Relaxed structures from a DFT study of a recoiling O atom in Al2O3; corundum structure, bonded to 4 Al, 190-atom cell at 0 K, 61° from pointing at a bonded neighbour, on a line that passes 0.9 Å from the Al atom 3.1 Å ahead

They can include metastable forms, forms that only their symmetry keeps from distorting, and reference structures, such as a clean host or a free molecule. Many lattices were held, and may come from another functional. Learned potentials proposed many of the starting structures, and made any amorphous part.

A supercell after a recoil (76 Al and 114 O atoms), relaxed in r2SCAN:
190
Lattice="11.8813 -1.3719 -4.3244 -7.1288 -9.6036 -4.3244 -4.7525 10.9755 -4.3244" pbc="T T T"
O 1.098 2.368 -11.441
Al -0.023 -0.076 -11.064
Al -0.019 -2.812 -10.588
Al -2.401 1.294 -10.592
Al 2.343 1.273 -10.513
O 3.07 -5.44 -9.76
O 0.9 -4.181 -9.752
O -6.226 -0.063 -9.751
O -1.648 2.786 -9.765
O 3.078 2.815 -9.782
O -1.665 -2.918 -9.749
O 3.091 -2.92 -9.748
O -4.046 -1.33 -9.745
O 0.712 -1.346 -9.744
O -1.491 -0.079 -9.745
O 3.282 -0.077 -9.737
O 0.69 1.128 -9.655
O -4.038 1.195 -9.748
O 0.909 4.124 -9.706
O 3.136 5.353 -9.74
Al -0.019 -5.551 -8.914
Al 4.71 -5.549 -8.939
Al -7.142 -1.434 -8.907
Al -2.4 -1.441 -8.904
Al 2.354 -1.448 -8.898
Al -4.761 2.679 -8.91
Al -0.009 2.683 -8.903
Al 4.727 2.689 -8.927
Al 2.366 6.813 -8.902
Al 4.624 -8.321 -8.456
Al -2.389 -4.175 -8.436
Al 2.356 -4.181 -8.434
Al -9.519 -0.059 -8.424
Al -4.768 -0.066 -8.426
Al -0.029 -0.075 -8.405
Al 4.74 -0.068 -8.431
Al -2.387 4.051 -8.432
Al 2.358 4.059 -8.438
Al 4.741 8.166 -8.429
O 3.738 -9.72 -7.601
O 1.619 -8.403 -7.589
O -0.738 -6.81 -7.597
O 4.006 -6.789 -7.615
O 1.446 -5.551 -7.591
O -3.303 -5.543 -7.61
O -5.491 -4.282 -7.597
O -0.74 -4.287 -7.592
O 4.025 -4.294 -7.593
O -7.874 -2.698 -7.587
O -3.12 -2.701 -7.585
O 1.635 -2.705 -7.584
O 6.386 -2.702 -7.588
O -10.435 -1.435 -7.589
O -5.688 -1.436 -7.583
O -0.936 -1.441 -7.578
O 3.822 -1.44 -7.587
O -7.872 -0.169 -7.587
O -3.124 -0.175 -7.582
O 1.632 -0.188 -7.571
O 6.381 -0.177 -7.593
O -10.237 1.418 -7.582
O -5.498 1.419 -7.589
O -0.754 1.418 -7.57
O 4 1.419 -7.602
O -8.078 2.692 -7.591
O -3.306 2.679 -7.592
O 1.444 2.681 -7.592
O 6.191 2.678 -7.597
O -5.486 3.946 -7.589
O -0.746 3.942 -7.587
O 4.006 3.945 -7.599
O -3.11 5.535 -7.592
O 1.643 5.542 -7.582
O 6.386 5.534 -7.59
O -0.927 6.796 -7.593
O 3.824 6.803 -7.586
O 1.627 8.058 -7.589
O 6.386 8.055 -7.585
O 3.977 9.632 -7.595
Al -2.378 -6.914 -6.771
Al 7.165 -6.706 -6.774
Al -9.524 -2.807 -6.752
Al -7.146 1.315 -6.754
Al 7.105 1.306 -6.756
Al -4.751 5.426 -6.751
Al -0.01 5.424 -6.752
Al 4.736 5.425 -6.752
Al 2.355 -6.924 -6.748
Al -4.763 -2.805 -6.732
Al -0.013 -2.81 -6.744
Al 4.743 -2.806 -6.748
Al -2.396 1.307 -6.743
Al 2.359 1.306 -6.75
Al 2.353 9.533 -6.745
Al -2.372 -9.662 -6.279
Al -4.771 -5.549 -6.284
Al -0.005 -5.546 -6.268
Al 4.73 -5.544 -6.263
Al -7.145 -1.432 -6.266
Al -2.394 -1.436 -6.258
Al 2.365 -1.435 -6.263
Al 7.111 -1.439 -6.273
Al -4.769 2.68 -6.268
Al -0.02 2.678 -6.265
Al 4.736 2.682 -6.279
Al 9.472 2.68 -6.28
Al -7.084 6.823 -6.27
Al -2.383 6.802 -6.267
Al 2.361 6.796 -6.265
O -3.781 -6.93 -5.515
O -6.47 -5.627 -5.493
O -4.02 -9.778 -5.438
O -6.407 -8.164 -5.392
O -1.645 -8.187 -5.429
O 0.91 -6.924 -5.429
O 3.088 -5.66 -5.432
O -1.638 -5.648 -5.43
O -4.037 -4.089 -5.417
O 0.725 -4.065 -5.43
O 5.476 -4.065 -5.436
O -6.23 -2.815 -5.423
O -1.462 -2.802 -5.425
O 3.284 -2.811 -5.43
O 8.036 -2.804 -5.431
O -4.039 -1.558 -5.424
O 0.721 -1.54 -5.419
O 5.468 -1.544 -5.428
O 10.216 -1.543 -5.432
O -6.414 0.045 -5.428
O -1.663 0.046 -5.417
O 3.093 0.046 -5.428
O 7.828 0.044 -5.432
O -3.854 1.306 -5.428
O 0.904 1.31 -5.425
O 5.652 1.309 -5.436
O 10.378 1.296 -5.431
O -6.423 2.575 -5.436
O -1.666 2.572 -5.422
O 3.09 2.572 -5.436
O 7.836 2.571 -5.432
O -4.034 4.161 -5.432
O 0.715 4.161 -5.43
O 5.468 4.161 -5.436
O -6.209 5.43 -5.425
O -1.471 5.428 -5.431
O 3.281 5.426 -5.435
O -4.026 6.691 -5.423
O 0.713 6.689 -5.426
O -6.393 8.293 -5.422
O -1.657 8.282 -5.425
O -3.84 9.551 -5.422
Al -4.703 -8.291 -4.643
Al -2.369 -4.167 -4.584
Al 2.366 -4.179 -4.584
Al -4.764 -0.081 -4.59
Al -0.013 -0.058 -4.579
Al 4.739 -0.062 -4.591
Al 9.45 -0.089 -4.584
Al -2.392 4.057 -4.592
Al 2.368 4.058 -4.595
Al -4.754 8.173 -4.579
Al -2.371 -6.904 -4.111
Al -4.798 -2.869 -4.055
Al 0.003 -2.793 -4.104
Al 4.738 -2.804 -4.108
Al -2.393 1.312 -4.105
Al 2.369 1.312 -4.112
Al 7.109 1.311 -4.112
Al -4.77 5.424 -4.109
Al -0.013 5.428 -4.109
O -5.104 -6.613 -3.715
O -3.027 -5.386 -3.256
O -0.888 -4.155 -3.257
O -3.097 -2.9 -3.267
O 1.647 -2.909 -3.264
O -0.733 -1.313 -3.261
O 4.013 -1.326 -3.269
O -3.31 -0.058 -3.265
O 6.199 -0.063 -3.267
O 1.451 -0.049 -3.253
O -0.74 1.209 -3.256
O 4.022 1.198 -3.281
O -3.129 2.789 -3.267
O 1.635 2.791 -3.271
O -0.949 4.055 -3.28
O -3.127 5.316 -3.268
Al -2.385 -1.421 -2.427
Al 2.371 -1.431 -2.424
Al -0.017 2.701 -2.442
Al -0.009 -0.051 -1.932
